Relaxed point defects in TaNb2N3 (P63/mmc)

Each is one defect in a periodic cell, named by the atoms that it adds and removes. Nearby atoms may have rearranged, and its site needn't be the most stable one. Unless it was free, the lattice is the bulk crystal's, which may come from another functional.

Cu in place of one Ta atom (CuN54Nb36Ta17), relaxed in r2SCAN:
108
Lattice="-8.8623 0 0 4.4312 -7.675 0 0 0 17.0878" pbc="T T T"
N -4.431 -7.657 0.026
N -5.893 -5.125 0.026
N -2.969 -5.125 0.026
N 0 -5.122 0
N -7.381 -2.556 0
N -4.431 -2.556 0
N -1.481 -2.556 0
N -5.906 -0.001 0
N -2.956 -0.001 0
Nb -1.473 -5.961 1.404
Nb 1.473 -5.961 1.404
Nb -5.918 -3.412 1.404
Nb -2.944 -3.412 1.404
Nb 0 -3.411 1.405
Nb -7.391 -0.861 1.404
Nb -4.431 -0.853 1.4
Nb -1.471 -0.861 1.404
Nb -4.431 -5.969 1.5
N -2.865 -5.065 2.809
N 2.865 -5.065 2.809
N 0 -0.103 2.809
N -1.487 -7.669 2.865
N 1.487 -7.669 2.865
N 0 -5.13 2.87
N -7.374 -2.552 2.87
N -4.431 -2.57 2.865
N -1.488 -2.552 2.87
Cu -4.431 -5.969 4.272
Ta -1.492 -5.95 4.272
Ta 1.492 -5.95 4.272
Ta -5.917 -3.434 4.272
Ta -2.945 -3.434 4.272
Ta 0 -3.411 4.272
Ta -4.431 -0.853 4.272
Ta -7.409 -0.849 4.272
Ta -1.453 -0.849 4.272
N -1.487 -7.669 5.678
N 1.487 -7.669 5.678
N -2.865 -5.065 5.735
N 0 -5.13 5.674
N 2.865 -5.065 5.735
N -7.374 -2.552 5.674
N -4.431 -2.57 5.678
N -1.488 -2.552 5.674
N 0 -0.103 5.735
Nb -4.431 -5.969 7.044
Nb -1.473 -5.961 7.14
Nb 1.473 -5.961 7.14
Nb -5.918 -3.412 7.14
Nb -2.944 -3.412 7.14
Nb 0 -3.411 7.139
Nb -7.391 -0.861 7.14
Nb -4.431 -0.853 7.144
Nb -1.471 -0.861 7.14
N -4.431 -7.657 8.518
N -5.893 -5.125 8.518
N -2.969 -5.125 8.518
N 0 -5.122 8.543
N -7.381 -2.556 8.543
N -4.431 -2.556 8.544
N -1.481 -2.556 8.543
N -5.906 -0.001 8.544
N -2.956 -0.001 8.544
Nb -2.956 -6.821 9.932
Nb 0 -6.823 9.941
Nb 2.956 -6.821 9.932
Nb -4.431 -4.266 9.932
Nb -1.479 -4.265 9.937
Nb 1.479 -4.265 9.937
Nb -5.908 -1.705 9.941
Nb -2.955 -1.705 9.941
Nb 0 -1.704 9.937
N -2.955 -5.117 11.39
N 0 -5.116 11.392
N 2.955 -5.117 11.39
N -4.431 -2.56 11.392
N -1.476 -2.559 11.392
N 1.476 -2.559 11.392
N -5.909 0.001 11.392
N -2.953 0.001 11.392
N 0 0.001 11.39
Ta -2.954 -6.822 12.816
Ta 0 -6.822 12.816
Ta 2.954 -6.822 12.816
Ta -4.431 -4.264 12.816
Ta -1.477 -4.264 12.816
Ta 1.477 -4.264 12.816
Ta -5.908 -1.705 12.816
Ta -2.954 -1.705 12.816
Ta 0 -1.706 12.816
N -2.955 -5.117 14.242
N 0 -5.116 14.24
N 2.955 -5.117 14.242
N -4.431 -2.56 14.24
N -1.476 -2.559 14.24
N 1.476 -2.559 14.24
N -5.909 0.001 14.24
N -2.953 0.001 14.24
N 0 0.001 14.242
Nb -2.956 -6.821 15.7
Nb 0 -6.823 15.691
Nb 2.956 -6.821 15.7
Nb -4.431 -4.266 15.7
Nb -1.479 -4.265 15.695
Nb 1.479 -4.265 15.695
Nb -5.908 -1.705 15.691
Nb -2.955 -1.705 15.691
Nb 0 -1.704 15.695

Cu in place of one Nb atom (CuN54Nb35Ta18), relaxed in r2SCAN:
108
Lattice="-8.8623 0 0 4.4312 -7.675 0 0 0 17.0878" pbc="T T T"
N -1.475 -7.673 0.003
N 1.48 -7.673 0.004
N 0.002 -5.133 0.023
N -4.429 -2.558 0.003
N -7.368 -2.548 0.023
N -1.49 -2.548 0.023
Nb -1.494 -5.952 1.391
Nb 1.499 -5.952 1.391
Nb -5.91 -3.434 1.391
Nb -2.948 -3.435 1.391
Nb 0.002 -3.41 1.407
Nb -4.429 -0.851 1.402
Nb -7.406 -0.843 1.391
Nb -1.451 -0.843 1.391
Cu -4.429 -5.968 1.481
N -1.48 -7.671 2.838
N 1.485 -7.671 2.838
N 0.002 -5.123 2.843
N -7.376 -2.553 2.843
N -4.429 -2.563 2.838
N -1.481 -2.553 2.843
N -2.877 -5.072 2.886
N 2.882 -5.072 2.887
N 0.002 -0.085 2.887
Ta -4.429 -5.968 4.195
Ta -1.471 -5.962 4.266
Ta 1.476 -5.962 4.266
Ta -5.914 -3.41 4.266
Ta -2.944 -3.41 4.266
Ta 0.002 -3.41 4.271
Ta -7.387 -0.858 4.266
Ta -4.429 -0.851 4.27
Ta -1.471 -0.858 4.266
N -4.429 -7.665 5.672
N -1.474 -7.674 5.69
N 1.479 -7.674 5.69
N -5.898 -5.12 5.672
N -2.96 -5.12 5.672
N 0.002 -5.117 5.69
N -7.381 -2.556 5.69
N -4.429 -2.557 5.69
N -1.476 -2.556 5.69
Nb -4.429 -5.968 7.123
Nb -1.476 -5.969 7.139
Nb 1.481 -5.969 7.139
Nb -5.905 -3.411 7.139
Nb -2.953 -3.411 7.139
Nb 0.002 -3.41 7.141
Nb -7.383 -0.85 7.139
Nb -4.429 -0.852 7.143
Nb -1.475 -0.85 7.139
N -4.429 -7.67 8.537
N -1.475 -7.674 8.543
N 1.48 -7.674 8.543
N -5.903 -5.117 8.537
N -2.955 -5.117 8.537
N 0.002 -5.116 8.541
N -7.382 -2.557 8.541
N -4.429 -2.557 8.543
N -1.475 -2.557 8.541
Nb -2.952 -6.821 9.943
Nb 0.002 -6.821 9.944
Nb 2.957 -6.821 9.943
Nb -4.429 -4.263 9.944
Nb -1.475 -4.263 9.943
Nb 1.48 -4.263 9.943
Nb -5.906 -1.704 9.944
Nb -2.952 -1.704 9.944
Nb 0.002 -1.704 9.943
N -4.429 -7.673 11.4
N -1.475 -7.673 11.401
N 1.48 -7.673 11.401
N -5.905 -5.116 11.4
N -2.953 -5.116 11.4
N 0.002 -5.115 11.398
N -7.383 -2.557 11.398
N -4.429 -2.558 11.401
N -1.475 -2.557 11.398
Ta -2.953 -6.82 12.826
Ta 0.002 -6.821 12.821
Ta 2.957 -6.82 12.826
Ta -4.429 -4.264 12.826
Ta -1.475 -4.263 12.819
Ta 1.48 -4.263 12.82
Ta -5.905 -1.704 12.821
Ta -2.952 -1.704 12.821
Ta 0.002 -1.704 12.82
N -1.478 -7.671 14.246
N 1.483 -7.671 14.246
N 0.002 -5.119 14.239
N -7.38 -2.555 14.239
N -4.429 -2.561 14.246
N -1.478 -2.555 14.239
N -4.429 -7.669 14.25
N -5.902 -5.118 14.25
N -2.956 -5.118 14.25
Nb -2.954 -6.82 15.72
Nb 0.002 -6.82 15.694
Nb 2.959 -6.82 15.72
Nb -4.429 -4.265 15.72
Nb -1.472 -4.261 15.691
Nb 1.477 -4.261 15.691
Nb -5.907 -1.705 15.694
Nb -2.951 -1.705 15.694
Nb 0.002 -1.707 15.691
N -2.916 -5.095 17.061
N 2.921 -5.095 17.061
N 0.002 -0.04 17.061

Cu in place of one N atom (CuN53Nb36Ta18), relaxed in r2SCAN:
108
Lattice="-8.8623 0 0 4.4312 -7.675 0 0 0 17.0878" pbc="T T T"
N -2.936 -5.086 0
N 0 -5.117 0.018
N 2.936 -5.086 0
N -1.495 -2.589 0
N 1.495 -2.589 0
N -5.873 0 0
N -2.989 0 0
Cu 0 0 0
Nb -1.481 -5.972 1.4
Nb 1.481 -5.972 1.4
Nb -4.431 -5.859 1.438
Nb -5.91 -3.412 1.399
Nb -2.952 -3.412 1.399
Nb 0 -3.406 1.4
Nb -7.289 -0.908 1.438
Nb -4.431 -0.85 1.399
Nb -1.573 -0.908 1.438
N -1.461 -7.667 2.881
N 1.461 -7.667 2.881
N -2.939 -5.107 2.881
N 0 -5.117 2.85
N 2.939 -5.107 2.881
N -4.431 -2.558 2.859
N -1.478 -2.576 2.881
N 1.478 -2.576 2.881
N 0 0 2.87
Ta -4.431 -5.974 4.284
Ta -1.474 -5.968 4.282
Ta 1.474 -5.968 4.282
Ta -5.909 -3.412 4.285
Ta -2.953 -3.412 4.285
Ta 0 -3.415 4.282
Ta -7.389 -0.851 4.284
Ta -4.431 -0.852 4.285
Ta -1.473 -0.851 4.284
N -2.954 -5.116 5.701
N 0 -5.117 5.699
N 2.954 -5.116 5.701
N -4.431 -2.558 5.701
N -1.478 -2.559 5.701
N 1.478 -2.559 5.701
N -5.907 0 5.701
N -2.955 0 5.701
N 0 0 5.702
Nb -4.431 -5.969 7.15
Nb -1.477 -5.97 7.148
Nb 1.477 -5.97 7.148
Nb -5.908 -3.411 7.15
Nb -2.954 -3.411 7.15
Nb 0 -3.411 7.148
Nb -7.385 -0.853 7.15
Nb -4.431 -0.853 7.15
Nb -1.477 -0.853 7.15
N -2.954 -5.117 8.544
N 0 -5.117 8.543
N 2.954 -5.117 8.544
N -4.431 -2.558 8.545
N -1.477 -2.558 8.544
N 1.477 -2.558 8.544
N -5.909 0 8.544
N -2.954 0 8.544
N 0 0 8.544
Nb -2.954 -6.822 9.938
Nb 0 -6.822 9.938
Nb 2.954 -6.822 9.938
Nb -4.431 -4.264 9.94
Nb -1.477 -4.264 9.938
Nb 1.477 -4.264 9.938
Nb -5.908 -1.705 9.94
Nb -2.954 -1.705 9.94
Nb 0 -1.706 9.938
N -2.953 -5.116 11.387
N 0 -5.117 11.387
N 2.953 -5.116 11.387
N -4.431 -2.558 11.388
N -1.477 -2.559 11.387
N 1.477 -2.559 11.387
N -5.907 0 11.387
N -2.955 0 11.387
N 0 0 11.386
Ta -2.958 -6.824 12.804
Ta 0 -6.823 12.803
Ta 2.958 -6.824 12.804
Ta -4.431 -4.26 12.806
Ta -1.478 -4.263 12.803
Ta 1.478 -4.263 12.803
Ta -5.905 -1.707 12.806
Ta -2.957 -1.707 12.806
Ta 0 -1.701 12.804
N -5.909 -5.099 14.206
N -2.953 -5.099 14.206
N 0 -5.117 14.228
N -7.371 -2.568 14.206
N -4.431 -2.558 14.237
N -1.492 -2.568 14.206
N -5.893 -0.008 14.206
N -2.97 -0.008 14.206
N 0 0 14.217
Nb -2.858 -6.767 15.65
Nb 2.858 -6.767 15.65
Nb 0 -1.816 15.65
Nb 0 -6.825 15.689
Nb -4.431 -4.269 15.687
Nb -1.479 -4.263 15.689
Nb 1.479 -4.263 15.689
Nb -5.913 -1.703 15.687
Nb -2.95 -1.703 15.687
N -4.431 -2.558 17.07
